Relaxed point defects in CsYHgTe3 (Cmcm)

Each is one defect in a periodic cell, named by the atoms that it adds and removes. Nearby atoms may have rearranged, and its site needn't be the most stable one. Unless it was free, the lattice is the bulk crystal's, which may come from another functional.

Y in place of one Te atom (Cs8Hg8Te23Y9, charge -2, atomic moments summing to 0.6 μB), relaxed in r2SCAN+rVV10:
48
Lattice="6.7257 8.3429 0 4.4838 0 11.7564 11.2095 -8.3429 0" pbc="T T T"
Te 6.656 2.24 0.25
Te 8.849 -6.298 0.403
Te 2.337 1.98 0.381
Te 11.155 1.855 0.836
Cs 11.246 -4.599 2.288
Cs 4.557 4.131 2.745
Hg 7.549 0.796 2.816
Te 4.773 -0.879 2.879
Te 17.714 -0.793 2.916
Cs 13.31 4.175 2.927
Hg 11.213 0.125 3.047
Cs 8.956 4.377 2.981
Hg 2.332 0.745 3.09
Hg 15.023 0.894 3.099
Te 9.387 -1.968 3.838
Te 13.192 -1.829 3.793
Te 11.195 1.93 5.318
Te 6.553 2.424 5.378
Te 13.41 -5.611 5.645
Y 11.324 -3.404 5.682
Y 8.585 0.244 5.719
Y 4.386 0.306 5.681
Y 18.049 0.376 5.696
Y 13.843 0.396 5.779
Te 15.955 2.768 5.773
Te 8.909 6.534 6.285
Te 6.444 -1.937 6.371
Te 15.907 -1.803 6.442
Hg 11.198 -1.474 8.058
Te 9.099 0.821 8.679
Cs 11.134 4.162 8.687
Hg 20.175 -0.673 8.823
Te 13.278 0.89 8.78
Te 4.477 1.125 8.789
Te 17.959 1.224 8.834
Cs 6.821 4.132 8.787
Hg 6.719 -0.756 8.864
Hg 15.713 -0.631 8.926
Cs 13.653 -4.108 9.152
Cs 15.449 3.999 9.363
Te 11.229 -2.119 11.215
Te 20.109 -2.091 11.24
Te 13.366 6.264 11.332
Te 15.696 -2.013 11.375
Y 17.924 0.06 11.564
Y 15.648 -8.302 11.71
Y 9.066 -0.01 11.678
Y 13.256 0.071 11.71

Y in place of one Te atom (Cs8Hg8Te23Y9, charge -4, atomic moments summing to 0.6 μB), loosely relaxed in r2SCAN+rVV10:
48
Lattice="6.7257 8.3429 0 4.4838 0 11.7564 11.2095 -8.3429 0" pbc="T T T"
Y 8.906 0.23 0.033
Te 6.642 2.295 0.311
Te 8.941 -6.298 0.413
Te 2.324 1.935 0.385
Te 11.244 2.173 0.54
Cs 11.277 -4.56 2.313
Hg 10.753 0.034 2.735
Hg 7.52 0.719 2.836
Cs 4.41 4.118 2.826
Te 4.807 -0.965 2.862
Te 17.602 -0.961 2.863
Cs 13.32 4.113 2.929
Cs 8.968 4.328 2.955
Hg 14.973 0.824 3.061
Hg 2.267 0.76 3.207
Te 13.078 -1.786 3.793
Te 9.275 -2.13 4.142
Te 11.163 1.873 5.239
Te 6.524 2.415 5.338
Y 4.273 0.347 5.604
Y 18.145 0.42 5.559
Te 16.031 2.688 5.677
Y 11.431 -3.366 5.752
Y 8.566 0.25 5.77
Y 13.829 0.403 5.768
Te 13.471 -5.504 5.946
Te 8.88 6.483 6.259
Te 6.311 -1.893 6.394
Te 15.928 -1.762 6.405
Hg 11.442 -1.399 8.092
Te 9.12 0.797 8.705
Cs 11.126 4.13 8.666
Hg 20.163 -0.673 8.773
Te 13.369 0.995 8.778
Te 4.479 1.108 8.799
Te 17.987 1.255 8.767
Cs 6.808 4.115 8.76
Hg 6.701 -0.747 8.883
Hg 15.773 -0.622 8.899
Cs 15.574 4.203 9.144
Cs 13.729 -4.07 9.334
Te 20.066 -2.065 11.203
Te 11.356 -2.002 11.238
Te 13.424 6.222 11.319
Te 15.759 -1.916 11.404
Y 17.917 0.205 11.529
Y 9.104 -0.004 11.745
Y 11.189 8.313 11.743

Y in place of one Cs atom (Cs7Hg8Te24Y9, charge +2), relaxed in r2SCAN+rVV10:
48
Lattice="6.7257 8.3429 0 4.4838 0 11.7564 11.2095 -8.3429 0" pbc="T T T"
Y 13.34 -0.029 0.024
Y 8.965 0.079 0.002
Te 6.706 2.197 0.488
Te 11.237 2.178 0.482
Te 2.096 2.192 0.628
Te 9.061 -6.226 0.663
Y 11.179 -6.134 2.932
Cs 6.811 -4.161 2.94
Cs 15.72 -4.046 2.925
Te 13.143 -1.267 2.934
Te 4.729 -1.125 2.929
Te 9.021 -1.072 2.931
Te 17.956 -0.822 2.934
Hg 2.745 0.68 2.914
Hg 6.937 0.877 2.924
Hg 11.125 0.877 2.932
Cs 8.974 4.293 2.933
Hg 15.188 0.502 2.952
Te 13.318 -6.158 5.222
Te 15.805 2.121 5.216
Te 6.716 2.199 5.366
Te 11.254 2.181 5.376
Y 4.569 0.04 5.855
Y 13.345 -0.021 5.911
Y 8.974 0.089 5.853
Y 17.939 -0.086 6.065
Te 11.148 -2.078 6.366
Te 15.653 -2.072 6.355
Te 6.741 -2.03 6.384
Te 9.029 6.297 6.359
Cs 8.955 -4.116 8.805
Cs 13.421 -4.106 8.818
Cs 17.94 -4.107 8.796
Hg 6.756 -0.682 8.816
Hg 11.203 -0.727 8.794
Hg 15.661 -0.747 8.833
Hg 20.18 -0.702 8.811
Te 13.458 1.128 8.781
Te 4.471 1.167 8.782
Te 8.972 1.165 8.828
Cs 11.245 4.225 8.818
Te 17.929 1.13 8.857
Te 15.646 -2.093 11.258
Te 20.134 -2.07 11.252
Te 11.227 -2.041 11.254
Te 13.496 6.298 11.267
Y 11.202 8.261 11.567
Y 9.049 0.042 11.701

Y in place of one Cs atom (Cs7Hg8Te24Y9, charge +1, atomic moments summing to 0.6 μB), relaxed in r2SCAN+rVV10:
48
Lattice="6.7257 8.3429 0 4.4838 0 11.7564 11.2095 -8.3429 0" pbc="T T T"
Y 13.375 -0.013 0.06
Te 6.712 2.219 0.488
Te 11.238 2.193 0.48
Te 9.074 -6.231 0.608
Te 2.091 2.185 0.566
Y 11.194 -6.276 2.934
Cs 6.86 -4.19 2.93
Cs 15.649 -4.078 2.933
Te 4.78 -1.129 2.913
Te 9.023 -1.048 2.929
Te 17.939 -0.901 2.933
Hg 15.247 0.433 2.947
Hg 2.664 0.58 2.917
Hg 6.932 0.891 2.924
Hg 11.135 0.893 2.931
Cs 8.995 4.302 2.931
Te 13.1 -1.269 2.95
Te 13.308 -6.173 5.292
Te 15.821 2.12 5.27
Te 6.714 2.212 5.368
Te 11.251 2.199 5.379
Y 4.53 0.052 5.816
Y 13.385 0.015 5.889
Y 8.973 0.1 5.851
Y 17.935 -0.041 6.084
Te 15.653 -2.066 6.376
Te 6.735 -2.02 6.364
Te 11.167 -2.042 6.362
Te 9.005 6.285 6.359
Te 4.469 1.149 8.736
Cs 8.977 -4.107 8.77
Cs 13.421 -4.114 8.837
Cs 17.918 -4.108 8.832
Hg 6.764 -0.677 8.8
Hg 11.206 -0.708 8.792
Hg 20.174 -0.714 8.812
Te 13.457 1.147 8.781
Te 8.97 1.182 8.824
Cs 11.242 4.247 8.81
Hg 15.656 -0.738 8.851
Te 17.932 1.121 8.899
Te 11.214 -2.017 11.25
Te 15.649 -2.07 11.281
Te 20.149 -2.077 11.256
Te 13.499 6.302 11.25
Y 4.482 -0.038 11.548
Y 9.016 0.081 11.72
Y 13.448 0.092 11.755

Y in place of one Hg atom (Cs8Hg7Te24Y9, charge +1), loosely relaxed in r2SCAN+rVV10:
48
Lattice="6.7257 8.3429 0 4.4838 0 11.7564 11.2095 -8.3429 0" pbc="T T T"
Y 4.449 0.005 0.022
Te 8.997 -6.201 0.461
Te 11.2 2.046 0.543
Te 2.242 2.126 0.497
Te 6.701 2.131 0.461
Cs 11.241 -4.16 2.941
Te 4.47 -1.076 2.938
Te 8.751 -1.12 2.93
Te 13.688 -1.107 2.94
Te 17.948 -1.067 2.93
Y 11.213 0.374 2.922
Hg 2.244 0.765 2.938
Hg 6.59 0.882 2.94
Hg 15.843 0.897 2.932
Cs 4.513 4.14 2.947
Cs 13.433 4.134 2.927
Cs 8.928 4.197 2.934
Te 11.211 2.032 5.312
Te 13.473 -6.212 5.376
Te 6.729 2.126 5.416
Te 15.73 2.142 5.41
Y 17.976 0.02 5.847
Y 4.469 0.011 5.884
Y 8.88 -0.02 5.992
Y 13.565 -0.01 5.963
Te 11.225 -2.074 6.313
Te 6.698 -2.127 6.364
Te 15.742 -2.101 6.417
Te 8.961 6.241 6.364
Cs 13.472 -4.142 8.809
Hg 6.705 -0.783 8.811
Hg 11.189 -0.77 8.778
Hg 20.199 -0.773 8.809
Te 4.491 1.087 8.812
Te 8.952 1.084 8.835
Te 13.45 1.102 8.816
Te 17.962 1.102 8.792
Cs 11.2 4.163 8.752
Cs 15.689 4.173 8.83
Cs 17.94 -4.156 8.859
Hg 15.72 -0.751 8.863
Te 11.176 -2.114 11.229
Te 15.699 -2.052 11.334
Te 20.216 -2.119 11.253
Te 13.446 6.228 11.256
Y 18.047 0.003 11.635
Y 4.511 0.012 11.739
Y 13.34 -0.011 11.662

Hg in place of one Te atom (Cs8Hg9Te23Y8, charge +2), relaxed in r2SCAN+rVV10:
48
Lattice="6.7257 8.3429 0 4.4838 0 11.7564 11.2095 -8.3429 0" pbc="T T T"
Y 13.468 -0.015 0.004
Y 4.426 -0.091 0.056
Y 9.029 -0.052 0.077
Te 8.974 -6.245 0.489
Te 2.247 2.046 0.452
Te 6.718 2.009 0.464
Te 11.206 2.098 0.464
Cs 11.297 -4.177 2.797
Cs 15.644 -4.168 2.837
Hg 6.687 0.692 2.907
Hg 2.238 0.755 2.921
Hg 11.216 0.809 2.917
Hg 15.768 0.78 2.927
Cs 8.941 4.122 2.918
Cs 13.434 4.145 2.923
Te 4.463 -1.14 2.962
Te 9.006 -1.111 3.044
Te 17.94 -1.099 2.956
Te 13.462 -1.025 3.054
Te 6.561 2.187 5.305
Te 15.894 2.28 5.345
Te 13.47 -6.249 5.372
Te 11.197 2 5.445
Y 8.694 0.231 5.801
Y 13.743 0.315 5.812
Y 4.427 -0.055 5.89
Y 17.993 -0.021 5.884
Te 6.8 -2.111 6.335
Te 15.584 -2.052 6.343
Hg 11.271 -1.931 6.277
Te 8.941 6.189 6.373
Cs 13.492 -4.186 8.816
Cs 17.912 -4.183 8.813
Cs 8.989 -4.134 8.815
Hg 6.605 -0.894 8.833
Hg 15.794 -0.825 8.832
Hg 20.162 -0.795 8.824
Te 4.476 1.037 8.803
Te 8.876 1.01 8.766
Te 13.535 1.078 8.796
Te 17.947 1.081 8.819
Cs 11.184 4.126 8.816
Hg 11.22 -0.397 9.124
Te 11.244 -2.183 11.212
Te 15.716 -2.145 11.277
Te 20.155 -2.143 11.263
Te 13.43 6.145 11.274
Y 11.194 8.289 11.752

Hg in place of one Te atom (Cs8Hg9Te23Y8, charge -2), relaxed in r2SCAN+rVV10:
48
Lattice="6.7257 8.3429 0 4.4838 0 11.7564 11.2095 -8.3429 0" pbc="T T T"
Y 8.924 0.049 0.09
Y 4.463 0.139 0.309
Te 2.145 2.239 0.449
Te 6.778 2.187 0.443
Te 8.949 -6.235 0.471
Te 11.24 2.116 0.511
Cs 11.193 -4.15 2.941
Hg 4.438 -1.869 2.908
Te 13.467 -1.081 2.935
Te 17.998 -1.026 2.882
Hg 2.76 0.616 2.917
Hg 15.765 0.714 2.921
Cs 8.786 3.968 2.948
Cs 4.517 4.18 2.931
Te 8.941 -1.007 2.991
Hg 6.194 0.563 2.952
Hg 11.196 0.725 2.954
Cs 13.622 4.044 2.963
Te 13.37 -6.122 5.387
Te 11.252 2.118 5.396
Te 15.704 2.087 5.385
Te 6.792 2.191 5.459
Y 4.474 0.144 5.564
Y 18.001 0.038 5.783
Y 13.457 -0.011 5.899
Y 8.923 0.08 5.927
Te 6.66 -2.041 6.313
Te 9.027 6.28 6.258
Te 11.182 -2.077 6.413
Te 15.723 -2.087 6.356
Hg 20.184 -0.775 8.745
Te 4.464 1.053 8.699
Cs 13.454 -4.157 8.818
Cs 8.945 -4.127 8.836
Hg 15.701 -0.763 8.812
Hg 6.711 -0.747 8.81
Te 13.457 1.066 8.836
Te 17.93 1.077 8.793
Cs 6.752 4.161 8.809
Cs 11.221 4.195 8.815
Hg 11.192 -0.77 8.896
Te 8.973 1.05 8.937
Te 20.201 -2.07 11.225
Te 15.663 -2.087 11.27
Te 13.495 6.306 11.309
Te 11.148 -2.06 11.383
Y 15.744 -8.257 11.712
Y 17.932 -0.007 11.726

Hg in place of one Te atom (Cs8Hg9Te23Y8, charge -4), relaxed in r2SCAN+rVV10:
48
Lattice="6.7257 8.3429 0 4.4838 0 11.7564 11.2095 -8.3429 0" pbc="T T T"
Y 17.875 0.029 0.029
Y 8.884 0.042 0.075
Y 4.381 0.027 0.404
Te 6.677 2.096 0.413
Te 2.057 2.207 0.402
Te 8.896 -6.173 0.514
Te 11.219 2.103 0.527
Cs 8.755 3.878 2.733
Hg 4.149 -1.806 2.79
Cs 11.218 -4.164 2.939
Hg 15.793 0.74 2.938
Cs 4.552 4.217 2.916
Cs 6.807 -4.177 3.021
Te 13.478 -1.053 2.956
Te 8.988 -1.003 2.993
Te 18.043 -0.951 2.98
Hg 6.166 0.423 3.019
Hg 2.814 0.797 2.98
Hg 11.221 0.757 2.985
Te 15.858 2.043 5.429
Te 11.336 2.143 5.427
Te 6.894 2.247 5.437
Te 13.436 -6.063 5.473
Te 9.541 6.232 5.583
Y 4.589 0.266 5.786
Y 13.568 0.025 5.89
Y 18.274 -0.106 6.029
Y 9.007 0.116 5.953
Te 6.805 -1.985 6.324
Te 15.81 -2.072 6.423
Te 11.278 -2.043 6.396
Hg 19.492 -1.323 8.539
Cs 11.069 4.341 8.741
Cs 13.474 -4.125 8.845
Cs 8.867 -3.997 8.81
Hg 6.588 -0.67 8.817
Hg 15.734 -0.615 8.823
Te 4.169 0.826 8.762
Te 13.417 1.143 8.843
Cs 6.539 3.925 8.829
Hg 11.226 -0.75 8.892
Te 8.96 1.028 8.94
Te 17.783 1.361 8.893
Te 15.647 -2.051 11.243
Te 11.14 -2.082 11.344
Te 13.413 6.29 11.258
Te 20.144 -2.089 11.382
Y 17.95 0.02 11.68

Hg in place of one Te atom (Cs8Hg9Te23Y8, charge +1, atomic moments summing to 0.5 μB), loosely relaxed in r2SCAN+rVV10:
48
Lattice="6.7257 8.3429 0 4.4838 0 11.7564 11.2095 -8.3429 0" pbc="T T T"
Y 4.497 -0.049 0.015
Y 8.957 -0.024 0.045
Y 13.444 -0.019 0.029
Y 6.727 8.296 0.014
Te 8.955 -6.278 0.501
Te 2.257 2.05 0.462
Te 6.726 2.08 0.529
Te 11.201 2.1 0.477
Cs 11.253 -4.219 2.712
Cs 6.71 -4.166 2.87
Cs 15.659 -4.165 2.883
Hg 2.243 0.762 2.935
Hg 11.214 0.802 2.914
Cs 8.964 4.144 2.95
Te 4.472 -1.105 2.959
Te 8.987 -1.083 3.048
Te 17.937 -1.084 2.979
Hg 6.713 0.723 2.953
Hg 15.724 0.774 2.966
Te 13.456 -1.038 3.081
Te 13.462 -6.227 5.386
Te 11.211 2.023 5.433
Te 6.616 2.165 5.374
Te 15.845 2.247 5.377
Hg 11.284 -2.1 5.787
Y 4.436 -0.034 5.898
Y 17.987 -0.005 5.908
Y 8.764 0.177 5.922
Y 13.684 0.253 5.937
Te 6.77 -2.109 6.384
Te 15.622 -2.065 6.402
Te 8.945 6.199 6.4
Hg 11.224 -0.863 8.511
Cs 17.92 -4.184 8.847
Cs 8.974 -4.148 8.839
Hg 20.162 -0.786 8.849
Te 4.469 1.045 8.831
Te 8.96 1.054 8.841
Cs 11.197 4.155 8.847
Cs 13.483 -4.175 8.876
Hg 6.707 -0.782 8.853
Hg 15.708 -0.733 8.86
Te 13.457 1.086 8.873
Te 17.951 1.082 8.853
Te 11.227 -2.083 11.149
Te 15.7 -2.107 11.291
Te 20.155 -2.127 11.295
Te 13.446 6.195 11.282

Hg in place of one Te atom (Cs8Hg9Te23Y8, charge -3, atomic moments summing to 0.6 μB), relaxed in r2SCAN+rVV10:
48
Lattice="6.7257 8.3429 0 4.4838 0 11.7564 11.2095 -8.3429 0" pbc="T T T"
Y 8.887 0.024 0.057
Y 17.859 0 0.051
Y 4.379 -0.009 0.301
Te 8.91 -6.185 0.507
Te 6.651 2.08 0.451
Te 11.202 2.088 0.518
Te 2.101 2.159 0.475
Cs 8.778 3.901 2.73
Hg 4.295 -1.803 2.819
Cs 11.196 -4.14 2.941
Cs 15.764 -4.06 2.912
Hg 15.796 0.735 2.934
Te 8.863 -0.976 2.991
Te 13.455 -1.035 2.955
Te 18.07 -0.941 2.98
Hg 6.102 0.591 3.005
Hg 11.158 0.735 2.975
Hg 2.88 0.83 3.007
Cs 13.561 4.088 3.01
Te 13.45 -6.064 5.45
Te 15.85 2.035 5.427
Te 11.312 2.135 5.413
Te 6.874 2.253 5.415
Te 9.528 6.289 5.537
Y 13.552 0.024 5.898
Y 9.004 0.102 5.944
Y 4.588 0.291 5.891
Y 18.238 -0.094 6.009
Te 6.778 -1.981 6.328
Te 15.798 -2.077 6.428
Te 11.26 -2.047 6.379
Hg 19.591 -1.3 8.499
Cs 11.065 4.32 8.706
Cs 13.464 -4.132 8.836
Cs 8.886 -4.041 8.79
Hg 6.605 -0.686 8.832
Hg 15.725 -0.635 8.836
Te 4.212 0.872 8.825
Te 13.411 1.133 8.842
Cs 17.783 -4.366 8.897
Hg 11.223 -0.766 8.874
Te 8.955 1.029 8.935
Te 17.815 1.297 8.889
Te 11.141 -2.096 11.325
Te 15.64 -2.063 11.262
Te 13.404 6.245 11.264
Te 20.127 -2.095 11.353
Y 17.942 0.016 11.701

Hg in place of one Cs atom (Cs7Hg9Te24Y8, charge +1), loosely relaxed in r2SCAN+rVV10:
48
Lattice="6.7257 8.3429 0 4.4838 0 11.7564 11.2095 -8.3429 0" pbc="T T T"
Y 4.43 -0.097 0.046
Y 8.866 -0.097 0.007
Te 9 -6.253 0.391
Te 2.22 2.028 0.497
Te 6.687 2.049 0.458
Te 11.193 1.971 0.455
Hg 11.274 -1.82 1.993
Cs 6.896 -4.185 2.942
Te 17.904 -1.136 2.947
Hg 2.205 0.735 2.947
Hg 6.354 0.914 2.928
Hg 16.225 1.201 2.911
Cs 8.882 4.116 2.926
Cs 15.467 -4.172 2.964
Te 4.457 -1.198 2.96
Te 8.856 -1.006 3.024
Te 13.649 -0.91 3.004
Hg 11.294 1.164 3.048
Te 13.468 -6.317 5.397
Te 6.735 2.037 5.4
Te 15.698 2.066 5.443
Te 11.196 2.124 5.557
Y 17.96 -0.038 5.847
Y 4.472 -0.086 5.899
Y 8.971 -0.057 6.019
Y 13.42 -0.02 5.996
Te 11.218 -2.156 6.326
Te 6.735 -2.172 6.395
Te 15.686 -2.114 6.442
Te 8.935 6.164 6.38
Cs 13.442 -4.215 8.703
Hg 15.705 -0.491 8.694
Hg 11.197 -0.884 8.8
Hg 20.183 -0.872 8.831
Hg 6.722 -0.823 8.837
Te 4.478 0.996 8.825
Te 18.018 1.094 8.844
Cs 6.756 4.063 8.771
Cs 15.697 4.132 8.798
Cs 11.176 4.197 8.844
Te 8.98 1.019 8.882
Te 13.373 1.107 8.896
Te 15.681 -2.24 11.024
Te 11.197 -2.208 11.255
Te 20.17 -2.197 11.289
Te 13.442 6.136 11.264
Y 18.029 -0.055 11.707
Y 11.229 8.271 11.753

Hg in place of one Y atom (Cs8Hg9Te24Y7, charge -1), relaxed in r2SCAN+rVV10:
48
Lattice="6.7257 8.3429 0 4.4838 0 11.7564 11.2095 -8.3429 0" pbc="T T T"
Y 13.478 0.156 0.075
Te 6.638 2.058 0.433
Te 2.02 1.861 0.454
Te 11.141 2.148 0.508
Te 8.801 -6.037 0.604
Cs 15.627 -4.231 2.898
Te 4.475 -1.088 2.89
Te 8.98 -1.084 2.916
Hg 6.731 0.746 2.894
Hg 11.241 0.759 2.933
Hg 15.787 0.776 2.902
Cs 8.931 4.186 2.873
Cs 11.191 -4.196 2.956
Te 13.47 -1.076 2.957
Hg 2.163 0.659 2.999
Cs 13.396 4.199 3.034
Te 17.887 -1.162 3.11
Te 6.752 2.118 5.319
Te 13.45 -6.225 5.378
Te 11.203 2.1 5.385
Te 15.688 2.099 5.41
Y 4.494 0.009 5.847
Y 8.958 -0.005 5.861
Y 13.464 0.008 5.888
Y 17.925 0 5.908
Te 6.73 -2.094 6.338
Te 11.22 -2.097 6.365
Te 15.67 -2.112 6.434
Te 8.969 6.235 6.378
Te 4.537 1.169 8.646
Cs 9.02 -4.195 8.712
Hg 6.634 -0.775 8.843
Hg 11.179 -0.755 8.818
Hg 20.258 -0.646 8.757
Te 8.948 1.076 8.792
Te 13.44 1.087 8.833
Cs 11.223 4.199 8.791
Cs 13.491 -4.183 8.88
Hg 15.688 -0.742 8.858
Te 17.941 1.097 8.861
Cs 6.795 4.239 8.854
Te 13.619 6.044 11.149
Te 11.273 -2.143 11.244
Te 15.78 -2.059 11.314
Te 20.402 -1.857 11.297
Y 8.943 -0.15 11.677
Y 13.452 0 11.753
Hg 11.226 8.328 11.753

Hg in place of one Y atom (Cs8Hg9Te24Y7, charge -2, atomic moments summing to 0.6 μB), relaxed in r2SCAN+rVV10:
48
Lattice="6.7257 8.3429 0 4.4838 0 11.7564 11.2095 -8.3429 0" pbc="T T T"
Y 13.468 0.056 0.016
Te 8.786 -6.111 0.547
Te 2.287 2.059 0.479
Te 6.73 2.088 0.479
Te 11.154 2.13 0.502
Cs 11.212 -4.258 2.853
Te 4.499 -1.09 2.925
Te 8.99 -1.101 2.933
Hg 2.182 0.705 2.911
Hg 6.741 0.732 2.919
Hg 15.755 0.743 2.87
Hg 11.227 0.765 2.931
Cs 4.459 4.146 2.883
Cs 8.947 4.202 2.904
Te 13.434 -1.086 2.958
Cs 13.426 4.176 2.996
Te 17.913 -1.133 3.062
Te 6.754 2.111 5.344
Te 13.461 -6.23 5.361
Te 11.201 2.104 5.39
Te 15.691 2.099 5.378
Y 4.476 0.009 5.883
Y 8.955 -0.008 5.879
Y 13.466 0.013 5.871
Y 17.944 -0.004 5.87
Te 6.731 -2.095 6.37
Te 11.22 -2.099 6.361
Te 15.667 -2.107 6.407
Te 8.959 6.235 6.392
Te 4.508 1.135 8.692
Cs 8.993 -4.172 8.752
Cs 13.473 -4.197 8.848
Hg 11.191 -0.762 8.82
Hg 15.679 -0.726 8.832
Hg 20.237 -0.699 8.843
Te 8.986 1.092 8.792
Te 13.428 1.105 8.817
Te 17.922 1.097 8.827
Cs 17.96 -4.142 8.868
Hg 6.667 -0.739 8.878
Cs 11.209 4.263 8.896
Te 13.637 6.113 11.202
Te 11.264 -2.125 11.251
Te 15.691 -2.083 11.273
Te 20.13 -2.057 11.272
Y 8.952 -0.049 11.735
Y 13.452 0.002 11.753
Hg 11.216 8.334 11.755

Te in place of one Y atom (Cs16Hg16Te49Y15, charge +1), relaxed in r2SCAN+rVV10:
96
Lattice="8.9676 0 -11.7564 -8.9676 0 -11.7564 0 16.6857 0" pbc="T T T"
Te 0 10.462 -23.02
Te -0.001 15.624 -20.671
Cs -0.001 4.182 -20.561
Hg 0.001 9.117 -20.576
Te -2.257 2.13 -18.118
Te 2.259 2.128 -18.116
Te 0.002 10.46 -18.13
Y -0.002 0.061 -17.617
Y -2.24 8.343 -17.637
Y 2.24 8.344 -17.637
Te -2.218 14.599 -17.184
Te 2.21 14.599 -17.185
Te -4.485 6.231 -17.143
Te -0.002 6.228 -17.143
Te 4.478 6.231 -17.143
Te -4.449 1.091 -14.697
Te -0.001 1.094 -14.696
Te 4.449 1.087 -14.697
Cs -2.244 4.201 -14.699
Cs 2.246 4.199 -14.699
Hg -4.49 7.569 -14.693
Hg -0.001 7.57 -14.694
Hg 4.487 7.57 -14.693
Te -2.246 9.406 -14.697
Te 2.244 9.407 -14.696
Cs -4.477 12.491 -14.733
Cs -0.001 12.491 -14.725
Cs 4.476 12.491 -14.736
Hg -6.657 15.928 -14.732
Hg -2.223 15.914 -14.724
Hg 2.22 15.913 -14.724
Hg 6.656 15.923 -14.733
Te -2.242 14.571 -12.275
Te 2.24 14.568 -12.276
Te -4.488 6.225 -12.245
Te 0.002 6.23 -12.245
Te 4.49 6.226 -12.245
Te 6.768 14.649 -12.229
Te -6.767 14.653 -12.229
Y -4.428 0.003 -11.757
Y -0.001 0 -11.757
Y -6.731 8.343 -11.756
Y -2.244 8.342 -11.757
Y 2.244 8.344 -11.756
Y 6.732 8.344 -11.756
Y 4.426 16.683 -11.758
Te -6.771 2.036 -11.285
Te 6.765 2.033 -11.286
Te -4.49 10.461 -11.269
Te -0.002 10.457 -11.269
Te 4.488 10.462 -11.269
Te -2.242 2.118 -11.239
Te 2.241 2.115 -11.24
Hg -6.657 0.761 -8.782
Hg -2.221 0.774 -8.79
Hg 2.221 0.772 -8.791
Hg 6.653 0.762 -8.782
Cs -4.477 4.195 -8.779
Cs 0 4.195 -8.789
Cs 4.476 4.196 -8.781
Te -6.727 7.274 -8.819
Te -2.244 7.279 -8.817
Te 2.246 7.28 -8.816
Te 6.728 7.274 -8.819
Hg -4.487 9.116 -8.82
Hg 0.001 9.117 -8.819
Hg 4.49 9.118 -8.82
Cs -6.719 12.493 -8.81
Cs -2.245 12.487 -8.816
Cs 2.243 12.485 -8.814
Cs 6.718 12.49 -8.81
Te -4.449 15.598 -8.817
Te -0.002 15.592 -8.818
Te 4.448 15.596 -8.817
Te -4.478 10.456 -6.371
Te 0.002 10.458 -6.37
Te 4.485 10.455 -6.37
Te -2.214 2.087 -6.329
Te 2.216 2.087 -6.332
Y -4.484 -0.001 -5.879
Y 4.483 0.001 -5.879
Y -2.24 8.342 -5.876
Y 2.24 8.343 -5.876
Y 0 16.626 -5.897
Te -0.002 6.226 -5.383
Te -2.26 14.557 -5.398
Te 2.255 14.559 -5.396
Cs 0 12.503 -2.953
Cs -2.25 4.194 -2.947
Cs 2.249 4.196 -2.947
Hg -0.001 7.57 -2.937
Te -2.24 9.413 -2.937
Te 2.239 9.412 -2.937
Te -0.002 1.062 -2.844
Te 0 6.225 -0.492
Te -0.001 -0.001 0

One Cs vacancy (Cs15Hg16Te48Y16, charge -1), relaxed in r2SCAN+rVV10:
95
Lattice="8.9676 0 -11.7564 -8.9676 0 -11.7564 0 16.6857 0" pbc="T T T"
Y -0.007 0.009 -23.491
Te -0.003 10.466 -23.023
Hg -2.213 0.82 -20.575
Hg 2.166 0.832 -20.572
Te -2.179 7.234 -20.578
Te 2.185 7.242 -20.574
Hg 0.001 9.124 -20.576
Te -0.01 15.597 -20.572
Te -2.238 2.094 -18.111
Te 2.226 2.097 -18.108
Te -0.001 10.463 -18.126
Y -0.006 0.011 -17.655
Y -2.229 8.335 -17.652
Y -4.469 0.003 -17.643
Y 4.456 0 -17.643
Y 2.236 8.342 -17.65
Te 0.006 6.234 -17.161
Te -4.485 6.236 -17.143
Te 4.488 6.239 -17.142
Te -2.244 14.564 -17.138
Te 2.232 14.564 -17.139
Te -4.489 1.071 -14.697
Te -0.007 1.068 -14.691
Te 4.479 1.069 -14.698
Cs -6.733 4.173 -14.683
Cs -2.239 4.172 -14.713
Cs 2.237 4.172 -14.708
Cs 6.728 4.172 -14.683
Hg -4.484 7.583 -14.699
Hg 0.001 7.558 -14.724
Hg 4.484 7.585 -14.698
Te -2.238 9.418 -14.697
Te 2.24 9.422 -14.693
Cs -4.487 12.516 -14.7
Cs -0.003 12.519 -14.691
Cs 4.478 12.518 -14.696
Hg -2.249 15.914 -14.698
Hg 2.237 15.913 -14.697
Hg 6.719 15.912 -14.695
Te -4.48 6.239 -12.255
Te 0.004 6.243 -12.253
Te 4.484 6.239 -12.255
Te -6.734 14.563 -12.256
Te -2.249 14.572 -12.25
Te 2.238 14.57 -12.251
Te 6.726 14.562 -12.254
Y 4.499 0 -11.751
Y -2.243 8.349 -11.759
Y 2.244 8.35 -11.755
Y -0.007 16.684 -11.755
Y -4.513 0.001 -11.749
Y -6.733 8.342 -11.742
Y 6.737 8.338 -11.745
Te -6.745 2.096 -11.282
Te -2.261 2.106 -11.259
Te 2.241 2.106 -11.258
Te 6.726 2.093 -11.281
Te -4.485 10.451 -11.253
Te -0.004 10.459 -11.253
Te 4.489 10.448 -11.249
Hg -2.268 0.76 -8.817
Hg 2.243 0.757 -8.817
Cs -4.628 4.166 -8.816
Cs -0.004 4.171 -8.816
Cs 4.611 4.166 -8.819
Te -2.264 7.262 -8.819
Te 2.257 7.262 -8.818
Hg -4.554 9.069 -8.817
Hg -0.002 9.09 -8.818
Hg 4.566 9.057 -8.818
Cs -6.72 12.511 -8.817
Cs -2.255 12.511 -8.818
Cs 2.246 12.504 -8.815
Cs 6.715 12.511 -8.817
Te -4.515 15.624 -8.817
Te -0.01 15.606 -8.818
Te 4.495 15.614 -8.818
Te -2.256 2.106 -6.374
Te 2.24 2.109 -6.378
Te 4.493 10.449 -6.387
Te -4.482 10.454 -6.384
Te -0.001 10.457 -6.381
Y -2.241 8.348 -5.88
Y 2.246 8.349 -5.881
Y -0.005 16.683 -5.879
Te 0.002 6.241 -5.381
Te -2.248 14.571 -5.387
Te 2.237 14.569 -5.387
Te -0.006 1.067 -2.941
Hg 0 7.558 -2.91
Te -2.239 9.42 -2.942
Te 2.24 9.42 -2.943
Cs -0.001 12.519 -2.949
Hg 2.238 15.912 -2.941
Te 0.006 6.236 -0.472
